Relaxed surfaces of Ni5Pt3 (P3m1)

Miller indices refer to the conventional cell with roughly a = 5.2 Å, c = 12.8 Å. A slab's termination, or an adsorbate's site, needn't be the most stable one. Unless it was free, the lattice is the bulk crystal's, which may come from another functional.

A (0001) slab (15 Ni and 9 Pt atoms, net moment 15.6 μB), relaxed in r2SCAN with the first 8 atoms held:
24
Lattice="5.2539 0 0 -2.6269 4.55 0 0 0 24.6318" pbc="T T F"
Ni 0 1.534 11.342
Pt 2.627 1.517 11.345
Ni -1.299 3.783 11.342
Ni 1.299 3.783 11.342
Ni 1.285 0.742 13.409
Ni 3.969 0.742 13.409
Pt 0 3.033 13.407
Ni 2.627 3.066 13.409
Pt 1.322 0.763 7.134
Pt 3.932 0.763 7.134
Pt 2.627 3.023 7.134
Ni 0 3.033 7.194
Ni -1.268 2.301 9.287
Ni 1.268 2.301 9.287
Ni 0 4.497 9.287
Pt 0 0 9.367
Ni 0 0 15.371
Ni 2.627 0.068 15.399
Ni 1.372 2.241 15.399
Ni 3.882 2.241 15.399
Pt 0 1.516 17.461
Ni 2.627 1.517 17.452
Pt -1.314 3.792 17.461
Pt 1.314 3.792 17.461
